Relaxed crystal structures

PdPt4S5 (P42/mmc), relaxed in r2SCAN:
{"group": "P4_2/mmc", "cell": {"a": 3.495, "c": 30.621}, "sites": [["Pd", "2c", 0, 0.5, 0], ["Pt", "4i", 0, 0.5, 0.2001], ["Pt", "4i", 0, 0.5, 0.3997], ["S", "4g", 0, 0, 0.0506], ["S", "4g", 0, 0, 0.1502], ["S", "2e", 0, 0, 0.25]]}

BePt4S5 (I-4m2), relaxed in r2SCAN:
{"group": "I-4m2", "cell": {"a": 3.497, "c": 29.129}, "sites": [["Be", "2c", 0, 0.5, 0.25], ["Pt", "4f", 0, 0.5, 0.0525], ["Pt", "4f", 0, 0.5, 0.8434], ["S", "2a", 0, 0, 0], ["S", "4e", 0, 0, 0.1049], ["S", "4e", 0, 0, 0.2101]]}

BePt4S5 (P-4m2), relaxed in r2SCAN:
{"group": "P-4m2", "cell": {"a": 3.493, "c": 29.212}, "sites": [["Be", "2g", 0, 0.5, 0.4588], ["Pt", "2g", 0, 0.5, 0.0523], ["Pt", "2g", 0, 0.5, 0.843], ["Pt", "2g", 0, 0.5, 0.2618], ["Pt", "2g", 0, 0.5, 0.6343], ["S", "1a", 0, 0, 0], ["S", "2e", 0, 0, 0.1047], ["S", "2e", 0, 0, 0.2093], ["S", "2e", 0, 0, 0.314], ["S", "2e", 0, 0, 0.419], ["S", "1c", 0.5, 0.5, 0.5]]}

ZnPt4S5 (I-4m2), relaxed in r2SCAN:
{"group": "I-4m2", "cell": {"a": 3.55, "c": 29.915}, "sites": [["Zn", "2c", 0, 0.5, 0.25], ["Pt", "4f", 0, 0.5, 0.0506], ["Pt", "4f", 0, 0.5, 0.8493], ["S", "2a", 0, 0, 0], ["S", "4e", 0, 0, 0.1009], ["S", "4e", 0, 0, 0.2019]]}

PdPt4S5 (P42/m), relaxed in r2SCAN:
{"group": "P4_2/m", "cell": {"a": 7.814, "c": 6.127}, "sites": [["Pd", "2d", 0, 0.5, 0.5], ["Pt", "4j", 0.1001, 0.1998, 0], ["Pt", "4j", 0.3006, 0.6, 0], ["S", "2e", 0, 0, 0.25], ["S", "8k", 0.3998, 0.7992, 0.2515]]}

Zn4CoS5 (I-4), relaxed in r2SCAN:
{"group": "I-4", "cell": {"a": 8.489, "c": 5.37}, "sites": [["Co", "2a", 0, 0, 0], ["Zn", "8g", 0.2007, 0.3998, -0.0003], ["S", "2c", 0, 0.5, 0.25], ["S", "8g", 0.1976, 0.9015, 0.2462]]}

PdPt4S5 (Cccm), relaxed in r2SCAN:
{"group": "Cccm", "cell": {"a": 4.938, "b": 24.743, "c": 6.124}, "sites": [["Pd", "4f", 0.25, 0.75, 0], ["Pt", "8l", 0.7498, 0.0499, 0], ["Pt", "8l", 0.2488, 0.1495, 0], ["S", "4a", 0, 0, 0.25], ["S", "8h", 0, 0.1995, 0.25], ["S", "8h", 0, 0.4001, 0.25]]}

NiPt4S5 (P42/mmc), relaxed in r2SCAN:
{"group": "P4_2/mmc", "cell": {"a": 3.454, "c": 30.308}, "sites": [["Ni", "2c", 0, 0.5, 0], ["Pt", "4i", 0, 0.5, 0.1991], ["Pt", "4i", 0, 0.5, 0.4026], ["S", "4g", 0, 0, 0.0462], ["S", "4g", 0, 0, 0.1482], ["S", "2e", 0, 0, 0.25]]}

BePt4S5 (I-4m2), relaxed in r2SCAN:
{"group": "I-4m2", "cell": {"a": 3.49, "c": 87.739}, "sites": [["Be", "2d", 0, 0.5, 0.75], ["Be", "4f", 0, 0.5, 0.2226], ["Pt", "4f", 0, 0.5, 0.0174], ["Pt", "4f", 0, 0.5, 0.9477], ["Pt", "4f", 0, 0.5, 0.0872], ["Pt", "4f", 0, 0.5, 0.878], ["Pt", "4f", 0, 0.5, 0.1569], ["Pt", "4f", 0, 0.5, 0.8085], ["S", "2a", 0, 0, 0], ["S", "4e", 0, 0, 0.0349], ["S", "4e", 0, 0, 0.0697], ["S", "4e", 0, 0, 0.1046], ["S", "4e", 0, 0, 0.1395], ["S", "4e", 0, 0, 0.1743], ["S", "4e", 0, 0, 0.2093], ["S", "4e", 0, 0, 0.2637]]}

BePt4S5 (P42/m), relaxed in r2SCAN:
{"group": "P4_2/m", "cell": {"a": 7.711, "c": 6.088}, "sites": [["Be", "2c", 0, 0.5, 0], ["Pt", "4j", 0.2053, 0.0952, 0], ["Pt", "4j", 0.3923, 0.6981, 0], ["S", "2e", 0, 0, 0.25], ["S", "8k", 0.1925, 0.5911, 0.2446]]}
